Relaxed structures from a DFT study of an O vacancy near the interface of amorphous Al2O3 on ZnO(11-20)

They can include metastable forms and reference structures, such as a clean host or a free molecule. Learned potentials proposed many of the starting structures, and made any amorphous part.

A reaction's end (Al50HO138Zn64, charge +1), relaxed in r2SCAN:
253
Lattice="11.2082 0 0 0 10.4233 0 0 0 24.4161" pbc="T T T"
Zn 7.523 2.682 0.263
O 3.914 7.148 0.526
O 9.667 1.735 0.596
Zn 3.817 5.149 0.627
O 7.558 10.034 0.597
Zn 9.548 10.197 0.605
O 7.542 4.602 0.676
Zn 1.872 2.614 0.816
O 1.861 4.607 0.763
O 9.462 7.26 0.842
Zn 1.966 7.9 0.774
Zn 7.63 7.923 0.839
O 1.98 9.805 0.793
O 3.784 2.06 0.857
Zn 3.728 0.053 0.95
Zn 9.297 5.236 0.951
O 6.725 2.075 2.179
Zn 6.635 5.195 2.24
Zn 6.725 0.12 2.31
Zn 10.344 2.514 2.268
O 4.727 4.638 2.286
Zn 4.817 7.795 2.26
O 4.874 9.785 2.341
O 10.376 9.763 2.349
O 1.033 1.953 2.396
Zn 4.884 2.674 2.405
O 10.404 4.511 2.372
O 1.114 7.174 2.435
O 6.672 7.19 2.364
Zn 10.47 7.807 2.434
Zn 1.027 10.388 2.353
Zn 1.029 5.223 2.476
Zn 7.613 2.616 3.849
O 3.904 1.958 3.948
O 9.47 1.954 3.934
O 7.581 4.587 3.904
O 3.904 7.198 3.909
O 7.609 9.785 3.902
Zn 2.027 2.563 3.986
O 2.022 4.543 4.005
Zn 3.869 5.222 3.954
Zn 9.453 5.163 3.996
O 9.48 7.144 4
Zn 2.041 7.831 4.027
Zn 7.616 7.8 3.97
O 2.027 9.8 3.981
Zn 3.903 10.398 3.964
Zn 9.476 10.401 3.971
O 6.71 1.952 5.501
Zn 10.43 2.559 5.542
Zn 6.687 5.187 5.533
Zn 4.835 7.79 5.548
Zn 6.709 10.396 5.546
O 1.092 1.944 5.603
Zn 4.845 2.583 5.561
O 10.43 4.537 5.582
O 4.816 4.562 5.553
Zn 1.084 5.173 5.62
O 1.097 7.152 5.622
O 6.697 7.163 5.594
Zn 10.434 7.776 5.596
O 4.842 9.765 5.565
O 10.426 9.756 5.582
Zn 1.084 10.391 5.596
Zn 7.657 2.549 7.117
O 7.641 4.527 7.129
O 3.915 1.937 7.171
O 9.522 1.917 7.18
Zn 2.047 2.562 7.206
O 2.035 4.538 7.224
Zn 9.508 5.149 7.209
Zn 3.896 5.173 7.18
O 9.508 7.129 7.213
O 3.909 7.15 7.176
Zn 2.04 7.773 7.231
Zn 7.645 7.77 7.201
O 7.647 9.745 7.157
O 2.037 9.75 7.201
Zn 3.905 10.382 7.174
Zn 9.514 10.362 7.224
Zn 6.704 5.158 8.725
O 6.749 1.904 8.758
Zn 10.473 2.519 8.782
Zn 4.89 2.557 8.758
O 4.838 4.536 8.8
O 10.459 4.496 8.813
O 6.72 7.133 8.844
Zn 4.854 7.773 8.781
Zn 10.467 7.753 8.801
O 4.857 9.746 8.78
Zn 6.734 10.347 8.791
Zn 1.103 10.378 8.812
O 1.143 1.934 8.851
Zn 1.112 5.135 8.853
O 1.124 7.118 8.863
O 10.452 9.729 8.853
Zn 7.726 2.521 10.328
O 7.664 4.499 10.294
O 9.582 1.838 10.425
O 3.985 1.94 10.384
Zn 2.119 2.551 10.446
Zn 3.911 5.149 10.413
Zn 9.537 5.088 10.443
O 3.946 7.128 10.412
O 9.552 7.079 10.411
Zn 7.686 7.709 10.443
Zn 2.08 7.759 10.442
O 2.036 9.724 10.402
O 7.698 9.676 10.376
Zn 3.894 10.38 10.368
O 2.04 4.542 10.488
Zn 9.571 10.269 10.54
O 4.917 9.757 11.945
O 6.793 1.839 11.995
Zn 10.646 2.407 11.955
Zn 4.894 2.508 12.034
O 10.517 4.381 12.044
Zn 6.797 5.11 11.952
Zn 4.857 7.768 12.035
Zn 6.81 10.234 12.043
O 1.309 1.806 12.117
O 4.902 4.532 12.073
Zn 10.45 7.625 12.062
Zn 1.176 10.252 12.121
Zn 1.157 5.133 12.192
O 6.71 7.094 12.221
O 1.208 7.192 12.217
O 10.482 9.612 12.237
O 7.99 4.149 13.097
O 9.187 6.558 13.2
O 2.633 9.453 13.221
O 7.984 9.316 13.316
O 3.739 1.642 13.367
O 9.305 1.555 13.409
Al 7.752 2.459 13.372
O 2.481 4.229 13.397
O 3.746 6.816 13.387
Al 4.135 10.348 13.519
Al 9.635 4.867 13.584
Al 4.037 5.068 13.581
Al 7.784 7.568 13.601
Al 2.279 7.787 13.567
Al 2.19 2.442 13.696
Al 9.581 9.972 13.917
O 0.586 2.937 14.298
O 0.211 5.596 14.298
O 5.463 10.02 14.546
O 11.078 0.303 14.654
O 6.794 1.991 14.772
Al 10.419 2.025 14.784
O 4.959 4.266 14.86
O 9.904 8.367 14.854
O 9.515 3.773 15.027
Al 11.117 7.088 15.14
O 1.335 8.133 15.084
Al 1.329 4.408 15.219
Al 6.816 0.257 15.355
O 7.459 7.236 15.358
O 8.602 0.034 15.608
O 2.763 5.575 15.692
Al 0.986 9.853 15.708
O 2.42 0.348 15.768
O 2.517 3.003 15.753
Al 6.128 3.194 15.897
Al 3.782 4.166 16.246
Al 8.92 7.764 16.224
O 4.908 7.684 16.304
O 6.872 4.799 16.441
O 10.291 1.998 16.577
Al 6.242 6.481 16.623
O 10.254 6.67 16.64
Al 10.054 3.743 16.691
O 0.413 4.504 16.796
Al 3.167 1.516 16.852
O 4.654 2.689 16.903
Al 9.634 0.454 17.028
Al 3.414 6.758 16.97
O 6.452 10.291 17.073
O 11.037 9.742 17.235
O 7.244 2.504 17.289
H 7.716 9.299 17.415
O 4.548 5.382 17.482
Al 5.004 9.072 17.613
O 1.713 6.868 17.726
O 8.393 8.608 17.695
O 4.001 0.088 17.858
Al 7.45 4.132 17.942
Al 0.195 5.953 17.982
O 9.181 4.352 18.12
Al 7.051 1.081 18.276
O 2.174 1.609 18.441
O 3.866 7.883 18.428
O 8.762 0.667 18.566
O 2.781 4.163 18.89
Al 7.235 7.698 18.89
Al 11.11 9.049 18.901
Al 4.512 4.472 19.037
Al 1.339 3.046 19.139
O 10.638 7.33 19.114
Al 2.868 0.146 19.192
O 6.252 4.025 19.236
Al 2.355 7.663 19.172
O 6.084 9.059 19.183
O 0.354 4.728 19.336
O 1.639 9.266 19.305
O 10.894 2.345 19.421
Al 9.976 3.913 19.734
O 6.331 1.374 19.945
Al 9.7 1.227 20.118
O 8.621 2.731 20.244
O 10.372 9.921 20.24
O 2.149 6.627 20.492
O 8.028 7.56 20.461
Al 5.708 10.187 20.493
Al 6.959 3.048 20.59
Al 9.744 6.931 20.64
Al 2.374 4.805 20.71
O 3.907 10.292 20.678
O 4.222 4.731 20.782
O 1.783 3.057 20.899
O 9.478 5.182 20.902
O 6.869 4.354 21.805
O 10.999 7.588 21.766
O 6.655 9.594 21.861
O 1.368 0.167 22.05
O 10.123 1.164 21.991
Al 10.873 9.926 21.998
Al 5.287 5.055 22.134
Al 7.075 7.734 22.141
Al 1.648 1.971 22.227
O 5.432 6.815 22.162
Al 1.578 7.076 22.161
O 1.855 5.263 22.391
Al 3.12 10.099 22.361
Al 8.66 4.915 22.519
O 2.909 8.259 22.539
O 3.296 1.564 22.734
O 8.486 6.772 22.775
O 8.755 3.255 23.079
Al 10.11 2.263 23.386
Al 4.555 7.901 23.426
O 0.665 2.783 23.504
O 4.618 4.144 23.514
O 10.167 9.201 23.462
O 6.125 1.545 23.611
O 10.288 5.274 23.596
Al 10.215 7.338 23.558
O 4.508 9.787 23.578
Al 6.357 10.128 23.621
Al 4.556 2.368 23.687
Al 0.835 5.037 23.777
O 6.372 8.207 23.834
O 0.851 6.959 23.92

A reaction's end (Al50HO138Zn64, charge +1), relaxed in r2SCAN:
253
Lattice="11.2082 0 0 0 10.4233 0 0 0 24.4161" pbc="T T T"
Zn 7.53 2.71 0.264
O 3.925 7.172 0.522
O 9.669 1.756 0.582
Zn 3.816 5.174 0.629
O 7.559 10.066 0.6
Zn 9.552 10.218 0.599
O 7.547 4.63 0.673
Zn 1.869 2.635 0.806
O 1.859 4.625 0.751
O 9.461 7.289 0.836
Zn 1.972 7.92 0.776
Zn 7.629 7.954 0.841
O 1.987 9.827 0.786
O 3.785 2.09 0.859
Zn 3.73 0.084 0.958
Zn 9.302 5.264 0.952
O 6.728 2.097 2.179
Zn 6.639 5.213 2.244
Zn 6.728 0.141 2.317
Zn 10.343 2.529 2.261
O 4.729 4.659 2.285
Zn 4.82 7.812 2.266
O 4.878 9.803 2.338
O 10.378 9.78 2.343
Zn 1.029 10.403 2.349
O 1.034 1.969 2.385
Zn 4.887 2.695 2.409
O 10.405 4.527 2.368
O 1.117 7.189 2.432
O 6.676 7.209 2.361
Zn 10.471 7.824 2.436
Zn 1.032 5.237 2.472
O 3.904 1.968 3.945
O 9.474 1.964 3.929
Zn 7.616 2.627 3.854
O 7.583 4.599 3.906
O 3.904 7.207 3.909
O 7.612 9.793 3.9
Zn 2.025 2.572 3.983
O 2.021 4.552 4.002
Zn 3.87 5.231 3.959
Zn 9.457 5.17 4
O 9.483 7.151 3.998
Zn 2.041 7.838 4.031
Zn 7.618 7.807 3.975
O 2.026 9.808 3.975
Zn 3.902 10.407 3.963
Zn 9.478 10.41 3.97
O 6.712 1.954 5.501
Zn 10.43 2.559 5.545
Zn 6.69 5.187 5.543
Zn 6.71 10.396 5.547
O 1.093 1.945 5.599
Zn 4.846 2.584 5.562
O 10.431 4.537 5.587
O 4.818 4.563 5.554
Zn 1.087 5.171 5.626
O 1.099 7.151 5.623
O 6.699 7.163 5.596
Zn 4.836 7.789 5.554
Zn 10.434 7.775 5.602
O 4.844 9.764 5.556
O 10.426 9.755 5.577
Zn 1.083 10.391 5.595
Zn 7.659 2.54 7.123
O 7.643 4.519 7.137
O 3.914 1.93 7.167
O 9.525 1.909 7.181
Zn 2.045 2.553 7.211
O 2.035 4.53 7.23
Zn 9.512 5.138 7.223
Zn 3.898 5.163 7.187
O 3.909 7.14 7.176
O 9.509 7.118 7.216
Zn 2.039 7.763 7.239
Zn 7.646 7.759 7.211
O 2.033 9.742 7.197
O 7.648 9.734 7.152
Zn 3.9 10.374 7.163
Zn 9.514 10.352 7.224
Zn 6.714 5.137 8.745
O 6.749 1.887 8.758
Zn 4.891 2.542 8.756
Zn 10.473 2.502 8.791
O 4.843 4.521 8.805
O 10.459 4.48 8.829
Zn 10.466 7.729 8.813
Zn 4.856 7.751 8.786
O 4.858 9.724 8.755
O 10.449 9.706 8.845
Zn 6.733 10.328 8.791
Zn 1.096 10.36 8.812
O 1.145 1.918 8.855
Zn 1.114 5.117 8.867
O 1.125 7.1 8.87
O 6.724 7.112 8.854
Zn 7.73 2.482 10.335
O 7.671 4.463 10.312
Zn 3.884 10.359 10.332
O 9.588 1.809 10.428
O 3.98 1.92 10.376
Zn 3.913 5.12 10.421
O 9.552 7.045 10.421
O 3.946 7.098 10.414
O 2.032 9.701 10.397
O 7.693 9.655 10.367
Zn 2.111 2.528 10.461
O 2.041 4.519 10.505
Zn 9.546 5.053 10.476
Zn 2.08 7.735 10.453
Zn 7.689 7.69 10.457
Zn 9.568 10.237 10.539
O 4.912 9.721 11.886
O 6.797 1.807 12.004
Zn 10.637 2.357 11.981
Zn 4.899 2.473 12.023
Zn 6.811 5.066 11.973
Zn 4.87 7.734 12.032
O 1.313 1.785 12.137
O 10.525 4.332 12.076
O 4.906 4.494 12.087
Zn 10.453 7.593 12.071
Zn 1.182 10.229 12.127
Zn 6.807 10.191 12.06
Zn 1.16 5.093 12.22
O 6.714 7.042 12.241
O 1.214 7.155 12.233
O 10.504 9.58 12.212
O 7.996 4.12 13.14
O 9.21 6.497 13.213
O 8.043 9.232 13.227
O 2.652 9.424 13.21
O 9.303 1.529 13.41
O 3.753 1.615 13.368
Al 7.749 2.429 13.386
O 2.486 4.189 13.431
O 3.755 6.786 13.397
Al 4.157 10.32 13.463
Al 9.654 4.811 13.631
Al 4.039 5.039 13.582
Al 7.818 7.52 13.599
Al 2.29 7.766 13.569
Al 2.191 2.393 13.726
Al 9.584 9.927 13.896
O 0.227 5.541 14.33
O 0.594 2.862 14.371
O 5.542 9.975 14.41
O 11.089 0.249 14.615
Al 10.401 1.942 14.828
O 6.76 2.004 14.781
O 9.919 8.323 14.836
O 4.994 4.354 14.918
O 9.537 3.715 15.08
Al 11.143 7.059 15.137
O 1.358 8.114 15.089
Al 6.795 0.256 15.339
Al 1.328 4.358 15.258
O 7.479 7.212 15.378
O 8.562 10.412 15.523
O 2.422 0.369 15.747
O 2.747 5.571 15.741
Al 0.991 9.852 15.711
O 2.56 3.001 15.766
Al 6.142 3.204 15.932
Al 8.964 7.768 16.243
Al 3.785 4.193 16.288
O 4.915 7.716 16.286
Al 6.17 6.437 16.442
O 6.92 4.814 16.499
O 10.18 1.846 16.613
O 10.3 6.634 16.636
Al 10.081 3.61 16.748
Al 3.154 1.533 16.857
O 0.436 4.407 16.863
O 4.665 2.741 16.956
Al 3.417 6.789 16.977
O 6.314 10.383 17.004
Al 9.485 0.23 17.067
O 11.083 9.731 17.218
O 7.237 2.485 17.304
O 4.613 5.452 17.474
Al 5 9.151 17.58
O 8.676 8.721 17.656
O 1.744 6.88 17.754
O 3.95 0.117 17.871
Al 7.505 4.073 17.959
Al 0.217 5.946 17.988
H 6.872 6.944 18.023
O 9.218 4.349 18.132
Al 6.966 1.05 18.277
O 2.148 1.641 18.43
O 3.915 7.928 18.429
O 8.67 0.656 18.632
O 2.811 4.199 18.84
Al 7.561 8.268 18.902
Al 11.122 9.036 18.874
Al 4.544 4.498 19.023
Al 1.341 3.086 19.11
O 10.684 7.314 19.131
Al 2.83 0.189 19.208
O 6.302 4.118 19.239
Al 2.399 7.699 19.183
O 6.138 9.267 19.16
O 1.646 9.28 19.316
O 10.89 2.38 19.417
O 0.393 4.758 19.385
Al 9.993 3.943 19.76
O 6.275 1.474 19.965
Al 9.685 1.251 20.097
O 10.386 9.938 20.208
O 8.623 2.775 20.251
O 2.202 6.663 20.502
O 8.106 7.708 20.456
Al 5.674 10.3 20.534
Al 6.964 3.105 20.597
Al 9.78 6.963 20.649
Al 2.373 4.835 20.685
O 3.883 10.336 20.691
O 4.231 4.747 20.766
O 1.82 3.072 20.867
O 9.47 5.226 20.899
O 6.872 4.402 21.818
O 11.025 7.629 21.77
O 6.642 9.65 21.859
O 1.362 0.203 22.043
O 10.103 1.175 21.971
Al 10.872 9.943 21.975
Al 5.282 5.097 22.127
O 5.437 6.859 22.148
Al 7.08 7.787 22.137
Al 1.652 2.008 22.209
Al 1.594 7.1 22.162
O 1.839 5.28 22.37
Al 3.105 10.132 22.381
Al 8.653 4.951 22.521
O 2.911 8.292 22.55
O 3.289 1.596 22.747
O 8.486 6.812 22.75
O 8.759 3.288 23.072
Al 10.104 2.277 23.366
Al 4.561 7.936 23.426
O 0.655 2.817 23.478
O 4.612 4.181 23.506
O 10.167 9.229 23.451
O 6.124 1.582 23.612
O 10.282 5.316 23.589
Al 10.224 7.369 23.558
O 4.51 9.821 23.583
Al 6.356 10.168 23.63
Al 4.554 2.405 23.689
Al 0.83 5.054 23.764
O 6.38 8.246 23.826
O 0.861 6.978 23.92

A reaction's end (Al50HO138Zn64, charge +1), relaxed in r2SCAN:
253
Lattice="11.2082 0 0 0 10.4233 0 0 0 24.4161" pbc="T T T"
Zn 7.502 2.727 0.281
O 9.64 1.756 0.569
O 3.801 7.169 0.604
O 7.555 10.074 0.613
Zn 9.556 10.22 0.57
O 7.496 4.654 0.669
Zn 3.755 5.167 0.657
Zn 1.819 2.646 0.817
O 1.8 4.631 0.753
O 9.417 7.314 0.807
Zn 1.872 7.933 0.814
O 1.915 9.838 0.801
O 3.734 2.091 0.876
Zn 9.249 5.289 0.943
Zn 3.651 0.091 0.996
Zn 7.618 8.02 0.985
O 6.702 2.112 2.176
Zn 6.699 0.164 2.338
Zn 10.302 2.539 2.253
O 10.355 4.538 2.344
O 4.694 4.662 2.295
Zn 6.602 5.219 2.257
Zn 4.779 7.822 2.298
O 4.851 9.816 2.334
O 10.335 9.783 2.33
O 0.992 1.981 2.397
Zn 4.855 2.702 2.417
O 6.632 7.209 2.425
Zn 10.421 7.83 2.437
Zn 0.982 10.419 2.379
Zn 0.986 5.237 2.483
O 1.054 7.187 2.461
O 3.881 1.972 3.949
O 9.448 1.972 3.922
Zn 7.592 2.637 3.862
O 7.555 4.604 3.906
O 3.868 7.213 3.931
O 7.588 9.8 3.9
Zn 2.004 2.579 3.989
O 1.993 4.557 3.996
Zn 3.841 5.239 3.974
Zn 9.428 5.174 4.001
O 9.45 7.156 3.998
Zn 2.008 7.844 4.043
Zn 7.59 7.817 4.027
O 2.004 9.814 3.974
Zn 3.879 10.413 3.976
Zn 9.453 10.42 3.97
O 6.696 1.96 5.5
Zn 10.417 2.566 5.54
O 1.079 1.949 5.599
Zn 4.831 2.59 5.567
O 10.415 4.543 5.57
O 4.8 4.567 5.552
Zn 1.07 5.177 5.633
Zn 6.671 5.189 5.553
O 1.079 7.155 5.631
O 6.674 7.164 5.623
Zn 4.815 7.795 5.569
Zn 10.419 7.781 5.599
O 4.832 9.769 5.552
O 10.413 9.76 5.56
Zn 1.068 10.398 5.604
Zn 6.694 10.405 5.559
Zn 7.657 2.545 7.123
O 7.64 4.521 7.128
O 7.649 9.739 7.141
O 3.909 1.934 7.167
O 9.521 1.913 7.17
Zn 2.041 2.558 7.21
O 2.03 4.533 7.218
Zn 9.508 5.141 7.222
Zn 3.891 5.167 7.197
O 3.898 7.142 7.182
O 9.504 7.121 7.207
Zn 2.033 7.769 7.243
Zn 7.645 7.767 7.224
O 2.031 9.745 7.186
Zn 3.896 10.38 7.17
Zn 9.513 10.358 7.222
Zn 6.719 5.139 8.746
O 4.868 9.727 8.742
O 1.15 1.92 8.848
O 6.754 1.892 8.752
Zn 4.898 2.546 8.755
Zn 10.478 2.506 8.783
O 4.849 4.523 8.796
O 10.465 4.483 8.811
Zn 10.475 7.734 8.799
Zn 4.864 7.756 8.784
O 10.461 9.709 8.824
Zn 6.74 10.335 8.789
Zn 1.106 10.365 8.814
Zn 1.118 5.119 8.867
O 1.131 7.101 8.867
O 6.728 7.113 8.85
Zn 7.744 2.483 10.332
O 7.687 4.462 10.297
O 7.711 9.662 10.346
Zn 3.91 10.363 10.335
O 9.6 1.808 10.41
O 4.001 1.922 10.374
Zn 2.134 2.533 10.447
Zn 3.932 5.122 10.428
O 9.57 7.048 10.399
O 3.964 7.098 10.403
Zn 2.102 7.734 10.445
Zn 7.709 7.697 10.445
O 2.061 9.698 10.376
O 2.059 4.521 10.485
Zn 9.559 5.057 10.471
Zn 9.585 10.237 10.529
O 4.946 9.717 11.873
O 6.822 1.811 12.001
Zn 10.661 2.352 11.962
Zn 4.923 2.481 12.027
O 10.554 4.325 12.048
Zn 6.827 5.062 11.966
Zn 10.495 7.598 12.041
Zn 4.904 7.73 12.018
O 1.336 1.778 12.109
O 4.927 4.497 12.076
Zn 1.222 10.225 12.115
Zn 6.835 10.198 12.057
Zn 1.185 5.09 12.211
O 6.751 7.044 12.198
O 1.25 7.154 12.22
O 10.551 9.584 12.175
O 8.03 4.121 13.114
O 9.26 6.496 13.166
O 8.109 9.232 13.166
O 2.693 9.418 13.189
O 3.775 1.602 13.349
O 9.342 1.53 13.384
Al 7.786 2.431 13.38
O 2.512 4.168 13.394
O 3.796 6.777 13.368
Al 7.872 7.526 13.538
Al 4.195 10.314 13.46
Al 9.688 4.811 13.606
Al 4.057 5.029 13.593
Al 2.34 7.758 13.553
Al 2.213 2.382 13.689
Al 9.637 9.927 13.864
O 0.623 2.858 14.343
O 0.265 5.531 14.301
O 5.603 9.981 14.381
O 11.151 0.255 14.574
Al 10.436 1.936 14.807
O 6.817 1.999 14.782
O 9.999 8.332 14.795
O 4.994 4.241 14.868
O 9.563 3.717 15.053
Al 11.2 7.058 15.097
O 1.417 8.109 15.07
Al 1.362 4.34 15.233
Al 6.846 0.252 15.33
O 7.568 7.257 15.294
O 8.614 10.406 15.479
O 2.501 0.352 15.726
O 2.801 5.552 15.663
Al 1.057 9.856 15.673
O 2.565 2.99 15.782
Al 6.153 3.204 15.907
Al 9.032 7.789 16.206
Al 3.819 4.168 16.259
O 4.943 7.693 16.258
O 6.885 4.856 16.47
Al 6.385 6.609 16.549
O 10.198 1.842 16.585
O 10.36 6.636 16.598
Al 10.085 3.603 16.725
O 0.454 4.392 16.837
Al 3.2 1.519 16.852
O 4.682 2.707 16.947
Al 3.495 6.752 16.941
Al 9.523 0.204 17.046
O 6.384 10.35 17.001
O 11.184 9.785 17.186
O 7.227 2.505 17.309
O 4.547 5.378 17.506
O 8.855 8.807 17.622
Al 5.058 9.102 17.582
O 1.832 6.832 17.71
O 4.021 0.093 17.871
Al 7.476 4.117 17.925
Al 0.295 5.927 17.913
O 9.204 4.333 18.11
Al 7.002 1.045 18.271
O 3.967 7.905 18.441
O 2.203 1.617 18.452
Al 7.511 8.108 18.542
O 8.713 0.704 18.603
Al 11.184 9.082 18.824
O 2.784 4.176 18.917
Al 4.523 4.478 19.038
Al 1.355 3.053 19.121
O 10.863 7.339 19.052
Al 2.903 0.158 19.2
O 6.297 4.108 19.247
Al 2.429 7.667 19.152
O 6.251 9.227 19.177
O 1.703 9.268 19.31
O 10.901 2.372 19.389
O 0.361 4.78 19.362
Al 9.99 3.923 19.719
O 6.33 1.426 20.005
Al 9.69 1.25 20.062
O 8.244 7.396 20.079
H 7.796 6.545 20.216
O 10.408 9.929 20.188
O 8.64 2.779 20.27
O 2.21 6.661 20.506
Al 10.009 6.858 20.497
Al 5.746 10.222 20.545
Al 6.972 3.092 20.585
Al 2.368 4.826 20.695
O 3.941 10.304 20.708
O 4.229 4.742 20.795
O 1.761 3.083 20.895
O 9.479 5.208 20.89
O 6.859 4.432 21.799
O 11.018 7.574 21.752
O 1.351 0.211 22.038
O 10.092 1.187 21.955
O 6.625 9.531 21.957
Al 10.865 9.971 21.951
Al 1.618 2.014 22.223
Al 5.25 5.069 22.171
Al 1.587 7.094 22.161
O 5.345 6.836 22.309
O 1.818 5.283 22.382
Al 3.097 10.148 22.36
Al 8.622 4.96 22.503
Al 6.888 7.767 22.484
O 2.86 8.308 22.579
O 3.262 1.607 22.743
O 8.359 6.834 22.701
O 8.723 3.303 23.082
Al 10.066 2.284 23.354
O 10.155 9.226 23.408
O 0.611 2.836 23.484
O 4.589 4.165 23.547
Al 10.196 7.377 23.527
Al 4.415 7.952 23.535
O 6.086 1.576 23.641
O 10.219 5.363 23.556
O 4.447 9.839 23.612
Al 4.512 2.394 23.712
Al 6.286 10.181 23.711
Al 0.779 5.062 23.759
O 0.818 6.98 23.92
O 6.218 8.251 24.059
